Relaxed structures from a DFT study of these cases:
- solid C10H24Cl2GeN6 (SMILES CN(C)C(=[N][Ge]([Cl])([Cl])[N]=C(N(C)C)N(C)C)N(C)C); molecular crystal, 4 formula units per primitive cell
- gaseous C10H24Cl2GeN6 (SMILES CN(C)C(=[N][Ge]([Cl])([Cl])[N]=C(N(C)C)N(C)C)N(C)C); 4 formula units per primitive cell

They can include metastable forms, forms that only their symmetry keeps from distorting, and reference structures, such as a clean host or a free molecule. Many lattices were held, and may come from another functional.

The crystal (C10H24Cl2GeN6), relaxed in rev-vdW-DF2 with the lattice free:
{"group": "P2_1/c", "cell": {"a": 10.019, "b": 11.439, "c": 16.763, "beta": 118.67}, "sites": [["C", "4e", 0.0182, 0.0029, 0.2753], ["C", "4e", 0.0607, 0.7036, 0.6225], ["C", "4e", 0.1376, 0.5891, 0.1616], ["C", "4e", 0.1433, 0.0822, 0.4308], ["C", "4e", 0.2732, 0.7154, 0.1059], ["C", "4e", 0.3399, 0.0489, 0.063], ["C", "4e", 0.3554, 0.08, 0.2116], ["C", "4e", 0.3702, 0.6687, 0.4001], ["C", "4e", 0.4395, 0.2368, 0.1448], ["C", "4e", 0.452, 0.6271, 0.921], ["Cl", "4e", 0.0518, 0.2254, 0.616], ["Cl", "4e", 0.3208, 0.1857, 0.8484], ["Ge", "4e", 0.2709, 0.1323, 0.7077], ["H", "4e", 0.0098, 0.2226, 0.8453], ["H", "4e", 0.0135, 0.1736, 0.9479], ["H", "4e", 0.0611, 0.587, 0.7964], ["H", "4e", 0.0925, 0.0017, 0.7866], ["H", "4e", 0.0985, 0.0509, 0.2597], ["H", "4e", 0.1186, 0.1234, 0.4815], ["H", "4e", 0.1405, 0.6322, 0.6603], ["H", "4e", 0.1964, 0.504, 0.9575], ["H", "4e", 0.2228, 0.0167, 0.0401], ["H", "4e", 0.225, 0.1371, 0.421], ["H", "4e", 0.2303, 0.7354, 0.5417], ["H", "4e", 0.2321, 0.071, 0.1877], ["H", "4e", 0.254, 0.7057, 0.3626], ["H", "4e", 0.3211, 0.6316, 0.1], ["H", "4e", 0.342, 0.0953, 0.0064], ["H", "4e", 0.3438, 0.592, 0.8661], ["H", "4e", 0.3641, 0.7334, 0.6612], ["H", "4e", 0.3733, 0.5891, 0.3647], ["H", "4e", 0.3928, 0.6474, 0.4697], ["H", "4e", 0.4045, 0.1381, 0.2709], ["H", "4e", 0.4108, 0.5063, 0.733], ["H", "4e", 0.4162, 0.5277, 0.5818], ["H", "4e", 0.4452, 0.6274, 0.9848], ["H", "4e", 0.4555, 0.0698, 0.5722], ["N", "4e", 0.0031, 0.0654, 0.3459], ["N", "4e", 0.1475, 0.6934, 0.1243], ["N", "4e", 0.2606, 0.5243, 0.2028], ["N", "4e", 0.382, 0.127, 0.1399], ["N", "4e", 0.4275, 0.1738, 0.6904], ["N", "4e", 0.4798, 0.7459, 0.9019]]}

A free molecule (10 C, 2 Cl, 1 Ge, 24 H and 6 N atoms), relaxed in rev-vdW-DF2:
43
pbc="F F F"
H 3.719 0.867 -1.718
H 3.706 1.812 -3.241
H 2.894 0.219 -3.163
H 0.038 2.527 -2.823
H 0.505 0.992 -3.612
H 1.35 2.511 -4.041
H 1.813 1.282 1.654
H 1.921 3.047 1.85
H 3.419 2.06 1.889
H 3.437 3.494 -1.504
H 4.59 2.948 -0.251
H 3.392 4.219 0.126
H -3.476 -2.961 2.332
H -3.271 -2.002 3.823
H -2.274 -3.463 3.558
H -0.106 -0.511 2.719
H -0.521 -1.619 4.076
H -1.51 -0.157 3.754
H -1.31 -3.83 1.073
H -1.559 -3.939 -0.692
H -2.896 -4.354 0.423
H -3.599 -0.87 -0.805
H -4.097 -2.576 -1.018
H -2.647 -1.952 -1.863
Cl 0.086 -1.19 -1.848
Cl -2.418 1.374 -2.045
N 0.361 1.741 -0.289
N -1.609 -0.099 0.804
C 1.536 1.895 -0.832
C -1.92 -1.333 1.086
N 1.871 1.755 -2.166
N 2.592 2.273 -0.016
N -1.741 -1.774 2.389
N -2.452 -2.282 0.233
C 3.116 1.138 -2.593
C 0.884 1.949 -3.213
C 2.426 2.161 1.424
C 3.555 3.281 -0.436
C -2.739 -2.597 3.057
C -0.926 -0.969 3.284
C -2.038 -3.675 0.268
C -3.233 -1.895 -0.928
Ge -0.872 0.504 -0.724

A free molecule (10 C, 2 Cl, 1 Ge, 24 H and 6 N atoms), relaxed in rev-vdW-DF2:
43
pbc="F F F"
H 0.657 4.357 -2.643
H 2.138 3.42 -2.978
H 2.188 4.79 -1.828
H 0.15 2.842 0.661
H -0.779 3.541 -0.691
H 0.481 4.526 0.121
H 1.72 -0.351 -2.816
H 3.237 -0.735 -1.952
H 3.292 0.177 -3.492
H 3.702 2.819 -0.932
H 4.309 2.366 -2.557
H 4.574 1.278 -1.159
H -3.829 -1.911 2.356
H -3.261 -1.57 4.013
H -3.482 -3.261 3.477
H 0.202 -2.548 3.287
H -1.049 -3.254 4.371
H -0.739 -1.487 4.364
H -2.67 -3.821 0.971
H -2.623 -3.482 -0.782
H -4.054 -3.001 0.181
H -1.916 -1.192 -1.538
H -1.958 0.105 -0.309
H -3.481 -0.676 -0.84
Cl 2.8 -0.772 0.896
Cl 0.626 -2.507 -1.243
N 0.495 0.863 -0.793
N -0.321 -0.934 1.489
C 1.429 1.661 -1.24
C -1.415 -1.64 1.503
N 1.242 3.027 -1.116
N 2.602 1.297 -1.871
N -1.782 -2.271 2.682
N -2.307 -1.819 0.458
C 1.58 3.945 -2.195
C 0.215 3.508 -0.207
C 2.717 0.025 -2.561
C 3.86 1.983 -1.622
C -3.16 -2.257 3.152
C -0.786 -2.395 3.734
C -2.952 -3.095 0.2
C -2.413 -0.846 -0.614
Ge 0.76 -0.706 0.065
